Relaxed structures: amorphous SiO2/HfO2 with an oxide layer of 50% Pa and 50% Ta

Each slab has the added oxide between SiO2 below and HfO2 above. Learned potentials melted, quenched and relaxed it. DFT then relaxed only its middle, for up to 12 steps.

A slab (Hf24O116Pa4Si24Ta4), relaxed in r2SCAN:
172
Lattice="10.5 0 0 0 10.5 0 0 0 30" pbc="T T F"
O 3.696 0.195 5.387
O 1.957 2.213 5.425
O 0.95 10.071 5.474
O 6.264 9.827 5.588
Si 2.177 0.62 5.848
O 7.103 7.134 5.761
O 8.821 9.131 5.77
O 6.562 4.452 5.855
O 1.336 4.87 5.941
O 9.173 5.46 5.851
O 0.394 7.495 6.102
Si 5.102 0.3 6.244
O 3.919 3.954 6.2
Si 7.304 8.705 6.215
Si 2.313 3.588 6.291
Si 7.601 5.665 6.298
Si 10.387 9.056 6.258
O 5.554 1.892 6.364
Si 0.138 5.901 6.452
Si 5.445 3.518 6.658
O 2.238 0.575 7.456
O 4.855 10.169 7.728
O 2.057 3.175 7.839
O 6.982 8.707 7.829
O 10.259 9.547 7.801
O 7.612 5.646 7.92
O 0.058 5.784 8.066
O 5.776 3.847 8.248
Si 1.889 1.726 8.523
O 4.657 7.613 8.633
Si 5.565 8.991 8.594
O 2.44 6.238 8.764
O 0.335 1.472 8.92
Si 6.919 4.729 9.052
Si 10.296 10.442 9.13
Si 0.935 6.031 9.348
Si 3.569 6.978 9.62
O 8.017 3.693 9.675
O 2.797 1.891 9.882
O 1.159 9.925 9.855
O 0.493 7.384 10.107
O 9.054 10.086 10.084
O 5.604 9.444 10.156
O 6.504 5.604 10.319
O 0.814 4.816 10.354
O 2.979 8.193 10.502
O 4.057 5.904 10.727
Si 1.425 8.587 10.658
O 7.907 1.512 11.169
Si 8.237 3.083 11.163
Si 3.053 2.309 11.441
Si 8.454 0.057 11.531
Si 5.471 5.902 11.497
O 9.735 3.296 11.721
Si 5.776 9.078 11.731
O 4.526 2.878 11.823
Si 0.572 4.194 11.815
O 5.886 7.436 11.945
O 1.889 3.288 12.059
O 7.239 9.643 12.07
O 7.145 3.682 12.176
O 1.092 8.863 12.167
O 2.946 0.936 12.33
O 9.518 0.009 12.745
O 0.351 5.371 12.913
O 4.658 9.288 12.907
O 5.266 5.324 13.003
Ta 5.802 3.021 13.4
O 9.78 7.787 13.685
O 6.045 1.237 13.777
Ta 0.288 9.444 13.757
Si 10.117 6.242 14.095
Pa 4.881 7.255 14.25
Pa 3.283 0.481 14.303
O 0.978 0.943 14.255
O 2.157 9.199 14.362
O 4.165 2.924 14.605
O 8.783 5.485 14.619
O 6.996 3.585 14.802
O 6.482 8.624 14.758
O 9.697 3.137 15.328
O 0.643 6.46 15.306
Si 8.378 4.136 15.45
O 3.289 5.324 15.477
O 10.055 9.702 15.628
O 5.896 6.272 15.662
Pa 6.962 10.347 15.72
O 4.656 0.065 15.885
Si 3.54 3.753 15.878
O 3.834 7.853 16.011
O 2.094 3.006 16.086
O 8.167 1.198 16.248
Pa 0.425 1.672 16.174
O 2.154 0.393 16.466
Hf 2.015 6.423 16.665
O 8.146 4.343 17.038
O 4.54 3.754 17.162
O 1.497 8.352 17.325
Hf 5.238 6.962 17.414
O 8.136 9.2 17.381
Ta 10.202 9.042 17.458
Hf 3.495 9.715 17.543
O 1.092 5.096 17.747
O 5.545 8.892 17.675
O 0.007 0.144 18.237
O 3.47 6.572 18.263
O 10.194 2.576 18.539
O 3.797 0.819 18.668
O 6.62 2.076 18.693
Hf 8.256 3.517 18.812
O 6.659 6.847 18.822
O 9.68 7.793 18.803
O 2.747 3.254 19.094
Hf 4.777 3.297 19.12
Ta 1.072 3.937 19.317
Hf 7.389 8.785 19.251
O 3.247 8.938 19.477
O 6.655 4.286 19.718
O 9.499 4.884 19.715
O 5.929 9.874 20.104
O 8.487 10.363 20.072
O 4.418 5.11 20.194
Hf 10.227 1.093 20.262
Hf 3.042 6.902 20.279
Hf 6.784 1.108 20.434
O 1.449 5.468 20.369
Hf 10.106 6.655 20.416
O 1.451 0.212 20.538
Hf 3.377 0.19 20.485
Hf 6.208 6.001 20.583
O 4.848 2.037 20.825
O 8.442 2.366 20.786
O 0.863 2.734 20.876
O 8.148 7.485 20.865
O 1.264 7.79 20.929
O 4.858 7.51 20.967
O 3.051 1.185 22.536
O 6.556 1.186 22.536
O 10.054 1.185 22.537
O 3.059 6.436 22.536
O 6.56 6.436 22.533
O 10.056 6.435 22.535
O 3.059 3.713 22.736
O 6.561 3.714 22.733
O 10.059 3.713 22.734
O 3.058 8.964 22.73
O 6.557 8.963 22.728
O 10.059 8.963 22.73
Hf 1.308 2.601 23.022
Hf 4.811 2.603 23.02
Hf 8.309 2.601 23.022
Hf 1.309 7.852 23.017
Hf 4.808 7.852 23.016
Hf 8.308 7.851 23.015
Hf 3.06 5.187 24.122
Hf 6.561 5.191 24.12
Hf 10.059 5.187 24.122
Hf 3.057 10.439 24.121
Hf 6.557 10.436 24.119
Hf 10.056 10.438 24.12
O 1.306 1.233 24.494
O 4.805 1.234 24.492
O 8.306 1.234 24.497
O 1.308 4.041 24.55
O 4.812 4.043 24.547
O 8.309 4.044 24.547
O 1.309 6.483 24.491
O 4.811 6.484 24.49
O 8.308 6.487 24.493
O 1.307 9.292 24.543
O 4.808 9.292 24.544
O 8.306 9.293 24.54

A slab (Hf24O116Pa4Si24Ta4), relaxed in r2SCAN:
172
Lattice="10.5 0 0 0 10.5 0 0 0 30" pbc="T T F"
O 8.274 3.358 5.344
O 6.327 1.685 5.426
O 5.627 4.313 5.66
O 10.084 5.055 5.753
O 4.597 10.316 5.785
O 1.891 0.118 5.884
Si 6.782 3.162 5.916
O 0.167 2.249 6.059
Si 9.652 3.538 6.2
O 1.067 7.062 6.206
O 9.02 7.674 6.226
O 9.786 10.264 6.185
O 7.184 9.766 6.288
Si 5.993 0.391 6.353
O 3.271 8.268 6.425
O 3.303 5.57 6.501
Si 3.222 9.884 6.506
Si 0.534 0.724 6.588
Si 10.114 6.482 6.564
Si 8.67 9.215 6.716
Si 4.653 4.762 6.925
Si 2.508 6.942 6.918
O 6.888 3.154 7.544
O 4.352 3.371 7.762
O 9.363 3.619 7.783
O 5.704 0.952 7.877
O 5.41 5.811 7.891
O 3.261 10.345 8.058
O 0.81 0.624 8.217
O 9.987 6.098 8.156
O 8.748 9.251 8.338
Si 5.638 2.513 8.35
O 2.224 7.022 8.51
Si 9.175 4.836 8.822
O 6.569 7.898 8.835
Si 2.168 0.381 9.107
O 7.698 5.417 9.086
Si 6.348 6.304 9.091
Si 7.716 8.826 9.526
O 2.715 1.854 9.673
O 3.281 4.632 9.718
O 5.244 2.723 9.918
Si 2.742 6.206 9.851
O 6.859 10.014 10.232
Si 3.639 3.086 10.255
O 9.668 4.351 10.269
O 1.799 9.926 10.318
O 3.796 7.316 10.399
O 5.95 6.096 10.646
O 8.54 7.998 10.662
O 1.741 5.986 11.11
Si 4.944 7.02 11.511
Si 6.109 9.963 11.687
Si 9.472 4.71 11.827
Si 1.094 10.093 11.752
O 4.852 0.484 11.905
O 0.421 1.05 11.947
O 3.433 3.092 11.903
Si 9.414 7.782 12.016
O 5.591 8.428 11.983
O 0.148 8.829 11.96
O 9.962 6.233 12.115
O 7.961 4.602 12.413
O 0.015 3.66 12.541
O 4.328 6.057 12.67
O 7.297 10.416 12.688
O 2.323 10.034 12.834
Pa 2.326 5.385 13.046
Si 0.093 2.117 13.158
O 8.625 8.003 13.364
Pa 3.925 1.528 13.524
O 2.316 7.436 13.651
O 9.163 1.685 13.777
Si 7.467 4.886 13.95
Si 2.522 8.96 14.074
O 1.368 2.161 14.165
O 5.68 1.298 14.303
Ta 7.729 0.502 14.44
O 6.12 4.095 14.393
O 7.143 6.382 14.448
O 1.357 4.918 14.704
O 3.905 9.542 14.69
O 3.622 3.391 14.82
O 8.716 4.322 14.845
O 1.279 9.345 15.059
O 6.583 9.428 15.139
O 8.936 9.769 15.121
Ta 8.069 7.962 15.228
O 7.585 1.738 15.98
Hf 1.847 3.376 15.977
O 4.305 6.958 16.138
Pa 5.049 4.784 16.182
O 9.492 7.248 16.265
O 2.621 1.292 16.397
Ta 8.427 3.298 16.418
Hf 5.064 8.892 16.387
O 10.369 3.113 16.569
O 6.775 7.541 16.701
Ta 1.503 10.182 16.712
O 2.983 4.923 16.843
O 10.35 0.487 16.987
O 7.068 4.478 17.022
O 3.072 8.949 17.144
O 4.919 0.141 17.866
O 4.75 3.175 17.988
O 0.967 8.703 18.089
O 1.742 3.062 18.219
O 5.131 5.728 18.224
Pa 3.159 6.95 18.217
Hf 10.045 7.231 18.204
O 8.633 2.782 18.365
O 8.436 8.443 18.433
Hf 3.591 1.543 18.466
Hf 0 1.893 18.452
O 5.125 8.17 18.474
O 1.736 0.609 18.602
O 1.132 5.931 18.701
Hf 6.875 6.952 18.711
O 8.784 5.798 18.82
O 6.894 0.261 19.848
Hf 5.064 4.228 19.766
Hf 1.721 4.296 19.839
Hf 5.23 9.732 19.788
O 10.112 0.41 19.861
Hf 8.292 4.109 19.887
O 3.361 5.479 19.917
Hf 1.492 9.6 19.934
Hf 8.505 9.693 19.965
O 3.532 0.262 20.121
O 6.7 5.44 20.09
O 2.975 8.15 20.111
O 10.351 3.295 20.219
O 3.333 2.935 20.268
O 6.681 2.982 20.343
O 10.314 8.243 20.328
O 6.8 8.192 20.369
O 1.524 4.12 21.973
O 5.026 4.125 21.974
O 8.517 4.125 21.975
O 1.524 9.369 21.968
O 5.025 9.373 21.97
O 8.516 9.374 21.97
O 1.528 1.594 22.164
O 5.029 1.596 22.169
O 8.527 1.598 22.167
O 1.527 6.843 22.166
O 5.027 6.846 22.17
O 8.526 6.846 22.168
Hf 3.278 2.71 22.455
Hf 6.777 2.714 22.458
Hf 10.278 2.709 22.456
Hf 3.279 7.958 22.453
Hf 6.777 7.963 22.456
Hf 10.277 7.958 22.451
Hf 1.528 0.122 23.551
Hf 5.028 0.123 23.555
Hf 8.526 0.124 23.554
Hf 1.527 5.373 23.556
Hf 5.028 5.374 23.559
Hf 8.526 5.375 23.559
O 3.277 4.078 23.929
O 6.775 4.081 23.937
O 10.276 4.079 23.927
O 3.276 9.328 23.924
O 6.775 9.33 23.931
O 10.275 9.328 23.921
O 3.277 1.269 23.981
O 6.778 1.271 23.982
O 10.279 1.269 23.98
O 3.276 6.521 23.983
O 6.778 6.522 23.984
O 10.278 6.521 23.981

A slab (Hf24O116Pa4Si24Ta4), relaxed in r2SCAN:
172
Lattice="10.5 0 0 0 10.5 0 0 0 30" pbc="T T F"
O 10.432 10.447 5.245
O 2.629 0.649 5.346
O 0.204 5.222 5.343
O 7.85 9.579 5.368
O 0.784 2.546 5.523
O 2.8 4.302 5.462
O 8.093 5.905 5.534
O 5.471 4.987 5.574
O 6.049 7.687 5.727
O 9.876 7.841 5.696
O 5.212 10.276 5.742
Si 1.084 0.961 5.826
Si 1.238 4.073 5.924
Si 9.383 9.387 5.938
Si 6.55 6.152 6.041
Si 9.622 6.257 6.043
O 4.524 2.376 6.058
Si 6.425 9.243 6.126
Si 4.026 0.804 6.214
Si 4.257 4.004 6.157
O 1.032 0.646 7.414
O 1.184 4.244 7.536
O 9.28 9.691 7.543
O 6.723 6.075 7.635
O 3.598 0.367 7.747
O 4.113 4.438 7.715
O 9.85 6.064 7.662
O 1.998 8.429 7.734
O 6.734 9.429 7.728
O 4.241 6.993 8.351
Si 2.177 0.593 8.536
Si 8.024 10.09 8.491
O 7.815 1.216 8.582
Si 0.467 5.274 8.556
Si 2.672 7.422 8.686
O 5.628 2.714 8.861
Si 5.711 6.569 8.861
Si 4.774 4.032 9.119
O 1.723 6.109 9.149
O 2.321 2.088 9.248
Si 6.948 2.087 9.615
O 5.732 5.171 9.683
O 10.257 4.478 9.814
O 1.569 10.372 9.829
O 8.271 9.516 9.955
O 6.001 7.579 10.163
O 2.773 8.07 10.235
O 7.956 3.159 10.278
O 3.788 3.813 10.405
Si 2.819 2.518 10.698
O 0.084 8.38 10.711
Si 1.57 9.029 10.656
O 6.386 1.058 10.753
Si 9.081 4.144 10.886
O 8.356 5.553 11.204
Si 9.198 9.079 11.171
O 3.609 1.333 11.48
O 4.104 6.145 11.47
Si 5.312 7.2 11.596
O 1.908 3.365 11.759
O 8.339 8.067 12.055
O 1.963 9.44 12.203
O 9.496 10.29 12.206
O 9.612 3.542 12.345
Ta 2.812 5.059 12.316
O 4.58 8.523 12.333
Si 8.013 6.541 12.416
Pa 5.373 0.674 12.505
O 6.399 6.591 12.652
O 6.044 2.602 12.987
Si 3.033 8.489 13.002
O 2.344 7.004 13.092
O 0.515 1.418 13.491
O 3.969 4.366 13.487
O 1.16 4.905 13.489
O 7.027 0.003 13.621
O 9.004 6.192 13.646
Ta 0.051 3.24 14.004
Pa 9.081 0.083 14.243
O 4.094 1.52 14.196
O 3.169 9.418 14.311
Hf 2.196 0.733 14.472
Ta 5.251 3.257 14.61
Pa 0.261 6.494 14.772
O 9.065 2.317 15.033
O 6.575 4.589 15.03
O 9.374 8.509 15.01
O 1.61 2.685 15.279
O 10.213 4.644 15.411
O 0.656 10.336 15.579
O 2.476 6.706 15.699
O 6.143 1.946 15.818
O 4.035 3.711 16.017
O 8.207 0.132 16.232
Si 6.808 5.415 16.414
O 2.904 0.716 16.468
O 7.871 6.613 16.457
O 5.344 6.113 16.736
O 4.525 8.804 16.679
Hf 7.946 2.119 16.88
O 0 7.026 16.914
Hf 8.733 8.373 16.932
Hf 2.564 2.973 17.041
Ta 3.697 7.001 17.005
Pa 5.091 0.268 17.094
Hf 1.253 10.276 17.449
O 7.34 4.237 17.474
O 6.936 8.833 17.767
O 2.27 8.506 17.886
O 0.922 4.059 17.963
O 4.089 1.98 18.14
O 2.906 5.515 18.079
O 9.874 9.883 18.051
O 1.206 1.645 18.184
O 6.535 1.345 18.285
O 9.249 2.406 18.383
Hf 0.391 6.059 18.627
Si 0.237 2.831 18.859
O 5.407 4.41 19.176
O 4.39 7.254 19.188
O 9.499 7.692 19.183
O 4.576 9.886 19.204
O 9.393 5.04 19.276
Hf 6.175 8.395 19.476
Hf 7.494 4.665 19.612
Hf 2.969 8.671 19.736
Hf 5.224 2.444 19.79
Hf 3.752 5.214 19.952
Hf 9.588 9.421 19.975
O 1.295 9.883 19.998
O 1.798 6.79 20.052
O 6.999 6.653 20.222
O 7.514 9.816 20.251
O 0.673 3.049 20.371
O 3.492 3.303 20.397
O 7.03 2.999 20.543
O 5.18 8.617 21.496
O 5.046 5.481 21.653
O 10.45 8.482 21.735
O 10.36 1.02 21.785
O 0.091 5.17 21.844
O 2.506 8.519 21.836
O 5.318 1.554 21.893
O 2.584 5.057 21.895
O 2.523 1.401 21.982
Hf 1.683 3.265 22.123
Hf 1.477 6.72 22.142
Hf 6.51 10.214 22.129
O 7.778 4.758 22.185
Hf 1.395 10.216 22.206
Hf 6.719 6.584 22.313
O 7.754 8.61 22.356
O 7.829 1.126 22.781
Hf 6.63 3.063 23.271
Hf 3.993 8.492 23.25
Hf 9.357 4.944 23.369
Hf 4.113 5.193 23.404
Hf 9.415 8.285 23.407
Hf 4.045 1.306 23.503
Hf 9.59 1.606 23.502
O 0.354 3.269 23.649
O 3.269 3.27 23.574
O 0.163 6.696 23.711
O 2.85 6.81 23.74
O 5.342 7.022 23.687
O 5.288 10.029 23.699
O 8.223 6.636 23.83
O 2.739 10.153 23.812
O 10.262 10.18 23.855
O 8.441 3.216 24.211
O 5.801 4.549 24.191
O 5.571 1.996 24.511

A slab (Hf24O116Pa4Si24Ta4), relaxed in r2SCAN:
172
Lattice="10.5 0 0 0 10.5 0 0 0 30" pbc="T T F"
O 8.019 7.15 5.315
O 6.321 9.27 5.42
O 5.318 6.712 5.567
O 4.869 4.063 5.708
O 8.17 0.663 5.77
O 5.598 1.404 5.942
Si 6.573 7.713 5.893
O 0.346 6.641 5.962
O 3.066 2.214 6.12
Si 6.651 0.181 6.207
O 2.818 5.676 6.213
Si 4.449 5.534 6.308
O 0.367 1.914 6.358
Si 4.62 2.615 6.44
Si 9.285 6.987 6.354
O 8.524 3.012 6.539
Si 9.27 1.555 6.635
O 1.88 10.378 6.685
Si 1.857 1.486 6.917
Si 1.638 6.504 6.964
O 9.398 8.479 7.006
O 8.886 5.684 7.236
O 2.342 7.92 7.284
O 6.735 7.722 7.513
Si 8.494 4.187 7.652
O 6.513 10.289 7.805
O 4.791 5.529 7.903
Si 1.972 9.331 7.919
O 9.37 0.597 7.959
O 4.869 2.918 8.041
Si 9.541 9.507 8.262
O 7.057 4.287 8.352
O 1.124 5.967 8.431
O 2.27 1.735 8.505
Si 6.81 8.898 8.623
O 9.59 3.572 8.68
Si 5.484 4.293 8.697
O 0.569 9.319 8.755
O 3.149 9.835 8.911
O 8.352 9.017 9.223
Si 2.804 0.78 9.677
Si 1.367 5.491 9.992
O 6.03 8.955 10.041
O 2.448 4.274 10.203
Si 9.682 3.574 10.274
O 5.046 4.172 10.263
O 3.813 1.806 10.425
O 10.407 5.009 10.587
O 1.661 0.324 10.718
O 8.2 3.149 10.825
Si 3.699 3.401 10.859
O 1.829 6.789 10.855
O 0.13 2.458 10.967
O 7.058 0.645 11.384
Si 6.644 9.531 11.472
Si 7.682 2.048 11.934
O 7.733 8.521 12.132
Si 1.664 10.396 12.254
Si 1.816 7.362 12.378
O 1.131 8.863 12.383
O 3.575 3.308 12.485
O 5.426 9.386 12.521
Si 10.431 2.27 12.572
O 3.155 0.083 12.829
O 8.958 1.687 12.87
O 6.724 2.948 12.875
O 3.315 7.493 13.008
O 0.934 1.115 13.086
O 0.17 3.723 13.237
O 8.972 5.949 13.32
O 1.067 6.27 13.309
Si 10.375 5.264 13.744
O 6.179 5.467 13.851
Ta 4.102 9.182 13.876
Pa 7.58 7.469 14.038
Si 6.616 3.922 14.156
Pa 3.33 2.252 14.449
O 4.694 0.281 14.832
O 5.267 7.839 14.799
O 5.319 3.284 14.934
O 2.431 9.094 14.896
O 8.14 9.203 14.907
O 2.897 4.316 15.117
Pa 4.196 5.884 15.215
O 10.356 5.1 15.342
O 7.732 3.815 15.362
O 2.134 1.27 15.581
O 7.881 6.648 16.039
O 10.302 0.105 16.226
Ta 1.554 9.784 16.463
O 6.929 1.341 16.604
O 5.522 5.223 16.626
Hf 8.396 10.316 16.634
Ta 9.271 4.347 16.713
Hf 5.074 0.204 16.841
O 3.592 7.019 16.948
O 0.797 8.153 16.938
O 4.309 2.161 16.987
Hf 6.158 3.249 17.013
O 6.412 9.189 17.043
O 9.998 2.734 17.085
O 3.341 9.861 17.223
O 8.798 8.649 17.81
Pa 6.946 7.319 17.893
O 10.133 5.383 18.023
O 7.792 4.179 18.064
O 1.282 0.034 18.482
O 8.774 0.625 18.593
O 2.313 5.306 18.624
Hf 10.307 7.392 18.559
O 5.19 0.592 18.831
Hf 0.035 1.679 18.802
Ta 3.305 6.906 18.832
O 1.843 2.649 18.861
O 5.396 3.338 18.938
O 5.217 6.37 19.003
Hf 3.736 2.048 19.128
O 8.412 6.645 19.19
O 1.653 7.779 19.312
O 6.85 8.696 19.756
O 3.783 8.57 19.891
O 10.17 3.3 20.004
Hf 8.817 4.837 20.068
Hf 1.627 4.302 20.2
O 10.159 8.666 20.191
Hf 1.623 9.608 20.236
Hf 8.543 9.898 20.169
Hf 5.083 4.765 20.31
Hf 5.271 9.834 20.321
O 3.341 0.565 20.643
O 3.487 3.395 20.604
O 0.034 5.782 20.649
O 0.008 0.614 20.674
O 3.399 5.935 20.742
O 6.963 0.537 20.826
O 6.957 5.282 20.781
O 1.688 4.63 22.369
O 5.183 4.631 22.372
O 8.693 4.633 22.371
O 1.683 9.881 22.364
O 5.193 9.882 22.365
O 8.688 9.883 22.364
O 1.692 1.909 22.552
O 5.186 1.91 22.558
O 8.689 1.909 22.558
O 1.689 7.155 22.562
O 5.188 7.157 22.56
O 8.686 7.158 22.56
Hf 3.438 0.791 22.843
Hf 6.938 0.792 22.846
Hf 10.44 0.79 22.845
Hf 3.438 6.038 22.854
Hf 6.937 6.041 22.851
Hf 10.437 6.039 22.854
Hf 1.688 8.625 23.949
Hf 5.189 8.626 23.948
Hf 8.688 8.629 23.949
Hf 1.69 3.374 23.95
Hf 5.187 3.374 23.953
Hf 8.691 3.374 23.951
O 3.433 4.665 24.328
O 6.938 4.668 24.322
O 10.442 4.667 24.329
O 3.435 9.915 24.311
O 6.94 9.921 24.32
O 10.437 9.919 24.319
O 3.438 2.221 24.378
O 6.938 2.228 24.374
O 10.441 2.225 24.371
O 3.44 7.475 24.38
O 6.936 7.478 24.378
O 10.436 7.477 24.377

A slab (Hf24O116Pa4Si24Ta4), relaxed in r2SCAN:
172
Lattice="10.5 0 0 0 10.5 0 0 0 30" pbc="T T F"
O 5.676 0.878 5.286
O 5.989 3.707 5.418
O 4.788 8.552 5.502
O 7.83 5.786 5.694
O 5.156 6.067 6.049
O -0.001 6.681 6.141
Si 5.198 10.013 6.105
Si 5.959 2.256 6.168
Si 6.423 5.077 6.194
O 2.629 6.923 6.181
Si 4.192 7.309 6.408
Si 8.938 6.659 6.549
O 8.448 8.192 6.542
O 2.158 2.069 6.563
O 1.403 4.589 6.558
O 8.978 0.225 6.777
O 7.445 2.252 6.792
O 3.774 10.405 6.774
Si 1.363 6.176 6.881
O 10.113 2.678 7.084
O 6.44 9.789 7.126
Si 1.163 3.161 7.244
O 4.737 2.256 7.269
Si 8.029 9.513 7.334
Si 3.377 1.341 7.358
Si 8.837 1.728 7.389
O 6.666 4.734 7.788
O 4.245 7.67 8.006
O 8.926 6.031 8.059
O 1.363 6.406 8.509
O 6.693 7.176 8.629
Si 7.486 5.762 8.743
O 1.645 3.34 8.8
O 2.813 1.052 8.856
O 8.263 9.516 8.945
O 8.643 1.626 8.996
Si 5.213 7.354 9.246
Si 2.475 2.383 9.808
Si 8.507 0.315 9.906
O 4.88 5.814 9.897
Si 0.927 6.825 9.967
O 3.794 3.247 10.203
O 7.892 5.197 10.208
O 0.499 8.398 10.308
O 5.085 8.395 10.452
O 10.476 5.737 10.667
O 7.176 0.49 10.784
O 9.859 0.506 10.795
Si 4.437 4.592 10.919
O 2.281 6.987 10.889
O 9.642 3.292 10.957
O 1.492 2.025 11.056
Si 9.195 4.838 11.125
Si 10.404 1.925 11.427
O 2.899 9.521 11.437
Si 1.681 8.456 11.486
O 5.729 4.055 11.779
Si 4.401 8.948 11.822
O 3.365 5.048 12.024
Si 6.785 0.381 12.339
O 5.379 10.095 12.365
O 8.973 5.253 12.672
O 1.22 7.989 12.946
O 6.476 1.8 13.025
O 10.033 1.796 12.991
O 4.141 7.851 13.002
O 8.124 10.327 13.091
Si 5.959 3.326 13.207
Pa 2.025 5.961 13.361
Si 9.309 0.66 13.9
O 1.934 4.014 14.049
O 7.16 3.999 14.052
Si 8.146 5.274 14.095
O 4.693 3.232 14.187
O 7.244 6.611 14.268
O 6 8.922 14.624
O 10.47 10.26 14.566
O 3.679 6.021 14.863
Ta 4.453 7.787 15.009
O 8.591 1.212 15.237
O 1.076 6.212 15.242
O 9.272 8.033 15.293
O 9.15 5.234 15.355
O 3.048 1.3 15.463
Pa 3.171 3.491 15.67
Ta 7.324 8 15.667
O 3.172 8.898 15.746
Pa 6.562 1.421 16.356
Ta 10.12 6.591 16.386
O 5.586 7.319 16.47
O 7.713 9.705 16.61
Pa 9.925 10.049 16.621
Ta 3.121 0.056 16.808
O 5.044 0.057 16.819
O 1.53 3.169 16.832
O 4.873 2.847 16.961
O 7.76 2.766 17.03
O 0.702 8.182 16.979
O 1.228 0.344 17.203
O 8.23 7.076 17.236
O 10.467 6.137 18.277
O 9.445 0.938 18.412
O 3.158 1.297 18.5
O 3.007 9.211 18.62
O 6.447 1.304 18.655
O 2.972 6.669 18.746
Hf 1.33 2.673 18.793
O 9.98 3.564 18.872
O 3.026 3.86 18.854
O 6.288 6.608 18.925
O 9.802 8.902 18.887
O 6.329 9.091 18.933
O 6.458 3.818 18.996
Hf 1.247 7.794 18.975
Hf 8.178 2.585 19.073
Hf 4.749 2.667 19.09
Hf 7.944 7.843 19.095
Hf 4.666 7.773 19.205
O 1.12 1.106 20.137
Hf 10.022 5.112 20.24
Hf 9.848 10.449 20.246
Hf 2.914 0.007 20.26
Hf 6.413 0.027 20.337
Hf 2.919 5.276 20.336
O 8.364 6.348 20.335
Hf 6.452 5.23 20.369
O 4.665 1.161 20.523
O 1.126 6.402 20.51
O 8.164 1.162 20.583
O 1.244 3.846 20.692
O 4.618 6.413 20.694
O 1.244 9.119 20.659
O 4.674 3.901 20.785
O 8.238 3.886 20.774
O 4.57 9.118 20.767
O 8.127 9.137 20.785
O 2.928 5.02 22.424
O 6.426 5.023 22.424
O 9.919 5.024 22.425
O 2.927 10.27 22.425
O 6.427 10.273 22.426
O 9.92 10.275 22.426
O 2.932 2.494 22.616
O 6.432 2.496 22.622
O 9.931 2.498 22.622
O 2.933 7.744 22.618
O 6.433 7.747 22.622
O 9.93 7.748 22.622
Hf 1.182 3.61 22.909
Hf 4.681 3.611 22.909
Hf 8.18 3.614 22.912
Hf 1.182 8.86 22.909
Hf 4.683 8.861 22.91
Hf 8.18 8.864 22.913
Hf 2.932 1.025 24.009
Hf 6.431 1.026 24.012
Hf 9.93 1.028 24.011
Hf 2.932 6.274 24.007
Hf 6.432 6.274 24.011
Hf 9.93 6.277 24.01
O 1.184 2.172 24.435
O 4.679 2.173 24.436
O 8.183 2.176 24.437
O 1.178 4.981 24.377
O 4.681 4.98 24.38
O 8.176 4.984 24.384
O 1.184 7.422 24.435
O 4.681 7.422 24.436
O 8.183 7.425 24.438
O 1.178 10.231 24.379
O 4.682 10.231 24.381
O 8.177 10.235 24.386
